Relaxed point defects in Bi3NbO7 (C2221)

Each is one defect in a periodic cell, named by the atoms that it adds and removes. Nearby atoms may have rearranged, and its site needn't be the most stable one. Unless it was free, the lattice is the bulk crystal's, which may come from another functional.

Ni in place of one Bi atom (Bi17Nb6NiO42, charge -1, atomic moments summing to 1.9 μB), loosely relaxed in r2SCAN:
66
Lattice="3.9405 -5.4571 -7.6116 3.9405 5.4571 -7.6116 7.8811 0 7.6116" pbc="T T T"
Bi 7.537 -0.067 -11.438
Nb 11.743 0.024 -11.426
O 7.874 -1.44 -9.738
Bi 6.109 2.859 -9.589
O 11.846 -0.647 -9.499
Bi 5.781 -2.629 -9.43
O 8.041 1.703 -9.414
O 5.262 1.425 -7.98
O 6.205 -4.19 -7.852
O 10.235 1.318 -7.929
Bi 8.289 0.276 -7.733
Nb 4.029 -0.016 -7.607
Nb 11.872 -0.024 -7.623
O 10.256 -1.26 -7.302
O 6.306 4.168 -7.28
O 5.301 -1.404 -7.182
O 7.925 1.694 -6.063
O 3.893 -3.967 -5.945
Bi 9.732 -2.777 -5.781
Bi 5.863 2.613 -5.773
O 3.908 0.615 -5.687
O 11.838 0.611 -5.694
Bi 9.981 2.682 -5.722
Bi 6.004 -2.848 -5.606
O 3.971 3.992 -5.635
O 7.874 -1.593 -5.488
O 2.68 -1.499 -4.168
O 10.628 -1.48 -4.193
O 6.676 3.935 -4.183
O 13.478 -1.264 -4.082
O 9.524 4.181 -4.088
O 5.468 -1.303 -4.047
Nb 3.844 0.017 -3.787
Nb 11.795 0.017 -3.802
Bi 7.376 -0.256 -3.651
O 9.439 -4.188 -3.478
O 13.457 1.249 -3.462
O 6.486 -4.146 -3.388
O 5.461 1.242 -3.429
O 2.51 1.394 -3.435
O 10.51 1.378 -3.392
O 7.511 -1.693 -2.075
O 11.835 3.997 -2.124
Bi 9.884 -2.644 -1.956
Bi 6.003 2.826 -1.965
Ni 5.948 -2.929 -1.925
O 3.809 -0.571 -1.878
O 11.855 -0.65 -1.881
O 11.733 -3.841 -1.78
O 7.856 1.518 -1.788
Bi 9.727 2.793 -1.848
O 9.131 -3.985 -0.369
O 5.104 1.521 -0.378
O 10.237 1.255 -0.274
Bi 0.366 0.049 0.007
Nb 4.014 -0.033 -0.007
Bi 8.26 0.03 0.07
O 10.268 -1.297 0.321
O 5.365 -1.297 0.398
O 9.264 4.085 0.388
O 7.938 1.489 1.645
Bi 9.756 -2.838 1.83
O 3.895 0.631 1.917
O 7.92 -1.425 1.974
Bi 9.999 2.648 1.956
Bi 7.49 -0.078 3.825

Ni in place of one Bi atom (Bi17Nb6NiO42, charge +1, atomic moments summing to 1.9 μB), loosely relaxed in r2SCAN:
66
Lattice="3.9405 -5.4571 -7.6116 3.9405 5.4571 -7.6116 7.8811 0 7.6116" pbc="T T T"
Bi 7.409 -0.001 -11.346
O 7.622 -1.406 -9.666
O 7.811 1.528 -9.614
O 11.773 -0.631 -9.477
Bi 6.044 2.804 -9.518
Bi 5.798 -2.698 -9.421
O 6.822 -3.901 -7.906
O 10.04 1.251 -7.859
O 5.338 1.416 -7.936
Nb 3.951 0.003 -7.611
Bi 8.1 -0.03 -7.574
Nb 11.71 0.015 -7.602
O 5.333 -1.414 -7.299
O 10.073 -1.234 -7.271
O 6.873 3.906 -7.305
O 12.871 -1.479 -7.178
O 3.886 4.142 -6.492
O 3.864 -4.226 -6.404
Bi 5.786 2.685 -5.885
Bi 6.001 -2.87 -5.802
O 7.792 -1.64 -5.779
O 7.575 1.324 -5.767
Bi 9.793 -2.827 -5.72
O 3.968 0.578 -5.702
O 11.759 0.708 -5.696
Bi 10.028 2.722 -5.587
O 2.758 -1.557 -4.2
O 10.449 -1.326 -4.186
O 13.416 -1.232 -4.152
O 6.713 3.979 -4.208
O 5.586 -1.316 -4.127
O 9.618 4.235 -3.989
Bi 7.435 -0.032 -3.905
Nb 3.878 -0.052 -3.829
Nb 11.756 0.025 -3.81
Nb 7.877 5.444 -3.792
O 5.566 1.226 -3.519
O 13.473 1.252 -3.475
O 9.565 -4.187 -3.382
O 6.664 -4.029 -3.406
O 2.581 1.304 -3.389
O 10.676 1.577 -3.377
O 7.89 1.563 -1.995
Bi 6.067 2.729 -1.987
Bi 5.835 -2.664 -1.874
O 4.044 -0.607 -1.888
O 11.808 -0.567 -1.9
Bi 9.874 -2.543 -1.807
O 7.87 -1.498 -1.819
Bi 9.73 2.809 -1.75
O 11.706 -4.151 -1.452
O 11.667 4.255 -1.547
O 8.938 -3.907 -0.35
O 5.705 1.271 -0.307
O 10.302 1.345 -0.21
Nb 4.094 0.002 -0.003
Bi 7.757 -0.038 0.079
O 10.311 -1.355 0.276
O 5.739 -1.194 0.389
Bi 9.78 -2.894 1.742
Bi 9.9 2.624 1.839
O 7.953 -1.669 1.877
O 4.033 0.6 1.924
O 7.96 1.578 1.928
Bi 7.518 0.085 4.194
Ni 7.789 0 7.501

Ni in place of one Bi atom (Bi17Nb6NiO42, charge +3, atomic moments summing to 3.7 μB), loosely relaxed in r2SCAN:
66
Lattice="3.9405 -5.4571 -7.6116 3.9405 5.4571 -7.6116 7.8811 0 7.6116" pbc="T T T"
Nb 11.776 0.006 -11.382
Bi 7.407 0.072 -11.163
O 7.796 -1.282 -9.535
O 11.82 -0.611 -9.492
O 7.868 1.499 -9.496
Bi 5.841 -2.687 -9.408
Bi 6.053 2.889 -9.44
O 5.192 1.406 -7.944
O 10.13 1.276 -7.832
Nb 3.997 -0.052 -7.584
Bi 8.223 0.038 -7.644
Nb 11.824 0.006 -7.558
O 10.117 -1.231 -7.331
O 6.718 3.805 -7.339
O 5.207 -1.514 -7.198
O 4.046 4.826 -6.474
O 3.877 -4.753 -6.394
Bi 9.755 -2.816 -5.788
Bi 5.831 2.624 -5.771
O 7.832 -1.745 -5.686
O 3.938 0.503 -5.687
O 11.852 0.672 -5.671
O 7.586 1.439 -5.68
Bi 6.051 -2.872 -5.572
Bi 9.928 2.714 -5.632
O 2.708 -1.517 -4.165
O 10.447 -1.362 -4.228
O 6.655 4.019 -4.22
O 5.645 -1.294 -4.068
O 9.531 4.239 -4.078
O 13.441 -1.324 -4.011
Nb 3.899 -0.053 -3.782
Bi 7.493 0.014 -3.813
Nb 11.729 0.008 -3.754
O 9.53 -4.164 -3.557
O 5.609 1.216 -3.493
O 6.662 -3.958 -3.39
O 13.423 1.221 -3.398
O 2.7 1.41 -3.417
O 10.553 1.454 -3.339
O 11.826 -3.947 -1.978
Bi 6.024 2.801 -1.966
Bi 9.89 -2.596 -1.943
O 4.013 -0.708 -1.896
O 11.78 -0.697 -1.878
Bi 5.854 -2.569 -1.781
O 7.894 -1.38 -1.811
O 7.891 1.582 -1.832
O 11.917 4.267 -1.843
Bi 9.726 2.805 -1.722
Ni 0.437 0.199 -0.689
O 9.064 -3.983 -0.388
O 2.247 1.019 -0.388
O 5.113 1.506 -0.427
O 10.164 1.228 -0.238
Nb 3.99 -0.032 0.033
Bi 8.232 -0.021 -0.017
O 10.12 -1.301 0.281
O 5.544 -1.227 0.416
O 8.985 3.928 0.462
Bi 9.695 -2.838 1.843
O 3.894 0.661 1.901
O 7.925 -1.7 2.016
Bi 9.94 2.616 2.027
O 8.135 1.515 2.148
Bi 7.485 0.052 3.846

Ni in place of one Bi atom (Bi17Nb6NiO42, charge -3), loosely relaxed in r2SCAN:
66
Lattice="3.9405 -5.4571 -7.6116 3.9405 5.4571 -7.6116 7.8811 0 7.6116" pbc="T T T"
Bi 7.536 -0.03 -11.35
Nb 11.686 0.098 -11.276
O 7.803 -1.549 -9.787
Ni 10.011 1.208 -9.557
Bi 6.17 2.865 -9.572
Bi 5.76 -2.645 -9.51
O 7.943 1.432 -9.366
O 5.105 1.562 -8.009
O 6.235 -4.16 -7.876
Nb 11.814 0.065 -7.754
O 10.143 1.262 -7.719
Nb 4.007 0.031 -7.604
Bi 8.206 0.108 -7.552
O 5.372 -1.281 -7.26
O 10.265 -1.313 -7.339
O 13.242 -1.322 -7.271
O 6.345 4.174 -7.283
O 3.98 -3.86 -6.011
O 7.896 1.595 -5.978
Bi 9.794 -2.813 -5.764
O 3.913 0.62 -5.695
O 11.847 0.564 -5.725
Bi 5.806 2.687 -5.718
Bi 9.968 2.712 -5.658
Bi 6.019 -2.781 -5.63
O 4.02 4.035 -5.554
O 7.966 -1.461 -5.471
O 2.8 -1.54 -4.188
O 10.64 -1.51 -4.174
O 13.444 -1.266 -4.064
O 5.573 -1.169 -4.115
O 6.736 3.913 -4.14
O 9.548 4.246 -4.063
Bi 7.473 -0.071 -3.766
Nb 3.898 0.022 -3.75
Nb 11.77 0.057 -3.844
O 6.123 -4.26 -3.747
O 9.279 -4.085 -3.453
O 13.39 1.3 -3.465
O 2.478 1.363 -3.471
O 10.405 1.358 -3.48
O 5.435 1.341 -3.438
O 12.001 4.034 -2.208
O 8.054 -1.241 -2.059
Bi 9.933 -2.537 -1.965
O 11.804 -0.596 -1.895
O 3.831 -0.51 -1.868
Bi 5.997 2.89 -1.941
O 8.136 4.574 -1.898
O 11.752 -3.966 -1.773
Bi 9.765 2.874 -1.806
O 7.887 1.652 -1.719
O 9.074 -3.91 -0.37
O 5.168 1.511 -0.371
O 10.151 1.217 -0.256
Bi 8.233 0.084 -0.067
Bi 0.405 0.103 -0.015
Nb 4.036 0 0.081
O 10.256 -1.306 0.289
O 5.372 -1.257 0.478
O 7.929 1.621 1.692
Bi 9.778 -2.826 1.832
O 3.9 0.663 1.939
Bi 9.944 2.718 1.92
O 7.962 -1.475 2.075
Bi 7.519 -0.064 3.799

Ni in place of one Bi atom (Bi17Nb6NiO42, charge -2, atomic moments summing to 1 μB), loosely relaxed in r2SCAN:
66
Lattice="3.9405 -5.4571 -7.6116 3.9405 5.4571 -7.6116 7.8811 0 7.6116" pbc="T T T"
Nb 11.743 0.011 -11.452
Bi 7.496 0.006 -11.298
O 7.85 -1.514 -9.764
Bi 6.049 2.835 -9.55
O 11.891 -0.676 -9.509
Bi 5.768 -2.638 -9.435
O 7.706 1.351 -9.429
O 5.068 1.536 -7.975
O 10.268 1.236 -7.921
O 6.209 -4.165 -7.839
Bi 8.297 0.203 -7.694
Nb 11.893 -0.054 -7.635
Nb 3.961 -0.016 -7.59
O 10.34 -1.354 -7.299
O 6.284 4.192 -7.287
O 5.306 -1.333 -7.16
O 7.865 1.681 -6.152
O 3.936 -3.906 -5.938
Bi 9.745 -2.822 -5.779
Bi 5.771 2.643 -5.796
O 11.825 0.575 -5.693
O 3.841 0.662 -5.685
Bi 9.96 2.676 -5.711
O 3.924 3.959 -5.733
Bi 6.017 -2.784 -5.583
O 7.899 -1.536 -5.509
O 2.679 -1.48 -4.179
O 10.636 -1.531 -4.173
O 5.497 -1.15 -4.163
O 6.613 3.978 -4.196
O 9.517 4.143 -4.086
O 13.468 -1.244 -4.035
Bi 7.391 -0.053 -3.784
Nb 3.845 0.016 -3.78
Nb 11.753 0.001 -3.801
O 9.506 -4.248 -3.519
O 13.381 1.296 -3.489
O 5.423 1.32 -3.439
O 10.444 1.347 -3.411
O 2.504 1.4 -3.405
O 6.595 -4.095 -3.338
O 7.702 -1.377 -2.164
O 11.811 3.97 -2.108
Bi 9.868 -2.721 -1.952
Bi 5.987 2.852 -1.951
O 11.757 -3.881 -1.861
O 3.824 -0.565 -1.88
O 11.826 -0.621 -1.867
O 7.83 1.54 -1.788
Bi 9.722 2.813 -1.837
Ni 6.824 -2.996 -1.747
O 5.111 1.519 -0.38
O 9.342 -4.132 -0.28
O 10.145 1.237 -0.256
Nb 3.997 -0.03 -0.015
Bi 0.323 0.095 0.044
Bi 8.214 0.054 0.006
O 10.24 -1.308 0.312
O 9.261 4.015 0.372
O 5.34 -1.263 0.466
O 7.872 1.451 1.676
Bi 9.757 -2.863 1.846
O 3.881 0.648 1.916
O 7.887 -1.513 1.952
Bi 9.978 2.656 1.983
Bi 7.515 -0.087 3.803

Ni in place of one Bi atom (Bi17Nb6NiO42, atomic moments summing to 1 μB), loosely relaxed in r2SCAN:
66
Lattice="3.9405 -5.4571 -7.6116 3.9405 5.4571 -7.6116 7.8811 0 7.6116" pbc="T T T"
Bi 7.526 0.018 -11.521
Nb 11.773 -0.005 -11.423
Bi 6.073 2.793 -9.614
Bi 5.805 -2.566 -9.476
O 11.806 -0.634 -9.542
O 7.932 1.567 -9.515
O 7.811 -1.588 -9.273
O 5.271 1.41 -8.065
O 10.19 1.254 -7.92
Nb 4.005 0.027 -7.614
Bi 8.222 -0.049 -7.613
Nb 11.844 -0.006 -7.606
O 6.203 4.265 -7.488
O 10.148 -1.264 -7.355
O 5.172 -1.474 -7.255
O 3.976 0.692 -5.751
Bi 5.718 2.778 -5.848
Bi 5.922 -2.889 -5.678
Bi 9.737 -2.802 -5.743
O 7.856 -1.476 -5.701
O 11.781 0.626 -5.726
O 7.876 1.391 -5.568
Bi 9.953 2.599 -5.62
O 3.893 3.906 -5.56
O 3.913 -3.829 -5.363
O 2.547 -1.305 -4.265
O 10.456 -1.376 -4.195
O 5.506 -1.277 -4.2
O 6.528 4.107 -4.245
O 13.38 -1.263 -4.122
O 9.458 4.177 -4.113
Bi 7.477 -0.008 -3.966
Nb 3.884 0.016 -3.831
Nb 11.744 0.012 -3.798
O 5.572 1.29 -3.597
O 13.442 1.252 -3.574
O 9.508 -4.183 -3.523
O 6.628 -3.987 -3.46
O 2.722 1.505 -3.433
O 10.598 1.526 -3.414
O 3.991 -0.632 -1.964
Bi 6.013 2.797 -2.004
Bi 10 -2.696 -1.884
O 11.806 -0.59 -1.918
O 7.953 1.653 -1.906
O 11.926 -4.199 -1.771
Bi 5.838 -2.656 -1.835
Bi 9.738 2.851 -1.763
O 8.081 -1.605 -1.694
O 11.971 4.151 -1.619
Ni 1.036 -0.003 -0.801
O 9.144 -4.059 -0.387
O 2.359 1.25 -0.402
O 5.334 1.346 -0.429
O 10.207 1.248 -0.299
Bi 8.284 -0.076 -0.021
Nb 4.041 -0.012 -0.019
O 10.215 -1.264 0.284
O 5.138 -1.532 0.362
O 9.01 3.923 0.393
O 7.835 -1.513 1.833
Bi 9.751 -2.835 1.851
O 3.969 0.602 1.855
Bi 9.937 2.633 1.99
O 7.827 1.444 2.097
Bi 7.494 0.003 3.77

Ni in place of one Bi atom (Bi17Nb6NiO42, charge +2, atomic moments summing to 2.8 μB), loosely relaxed in r2SCAN:
66
Lattice="3.9405 -5.4571 -7.6116 3.9405 5.4571 -7.6116 7.8811 0 7.6116" pbc="T T T"
Bi 7.364 0.014 -11.335
O 7.601 -1.359 -9.7
O 7.806 1.521 -9.651
O 11.781 -0.643 -9.475
Bi 6.038 2.808 -9.5
Bi 5.784 -2.707 -9.406
O 6.849 -3.892 -7.909
O 10.034 1.238 -7.864
O 5.353 1.408 -7.926
Nb 3.954 -0.004 -7.6
Bi 8.106 -0.029 -7.585
Nb 11.709 0.011 -7.591
O 5.353 -1.421 -7.303
O 10.063 -1.244 -7.283
O 6.878 3.895 -7.305
O 12.861 -1.506 -7.179
O 3.883 4.13 -6.579
O 3.897 -4.217 -6.542
Bi 5.824 2.648 -5.864
Bi 6.033 -2.847 -5.782
O 7.804 -1.627 -5.754
O 7.576 1.332 -5.773
Bi 9.786 -2.819 -5.714
O 3.99 0.559 -5.696
O 11.746 0.696 -5.691
Bi 10.014 2.715 -5.584
O 2.746 -1.543 -4.186
O 10.41 -1.322 -4.174
O 6.738 3.957 -4.208
O 5.604 -1.321 -4.11
O 13.394 -1.237 -4.145
O 9.622 4.23 -3.989
Bi 7.451 -0.044 -3.893
Nb 3.885 -0.045 -3.812
Nb 11.725 0.021 -3.796
Nb 7.883 5.439 -3.783
O 5.589 1.229 -3.521
O 13.444 1.256 -3.459
O 9.569 -4.183 -3.406
O 6.679 -4.024 -3.407
O 2.593 1.321 -3.402
O 10.645 1.566 -3.366
O 7.909 1.595 -1.957
Bi 6.068 2.743 -1.985
Bi 5.834 -2.668 -1.878
O 4.047 -0.613 -1.886
O 11.801 -0.583 -1.893
Bi 9.874 -2.558 -1.797
O 7.853 -1.459 -1.81
Bi 9.74 2.816 -1.729
O 11.656 4.276 -1.563
O 11.718 -4.145 -1.501
O 8.93 -3.913 -0.346
O 5.728 1.251 -0.318
O 10.315 1.358 -0.194
Nb 4.095 -0.004 0.008
Bi 7.722 -0.026 0.028
O 10.326 -1.368 0.283
O 5.745 -1.204 0.387
Bi 9.74 -2.848 1.779
O 7.944 -1.665 1.914
O 4.038 0.599 1.925
Bi 9.873 2.605 1.873
O 7.966 1.586 2.015
Bi 7.513 0.092 4.11
Ni 7.799 -0.013 7.478
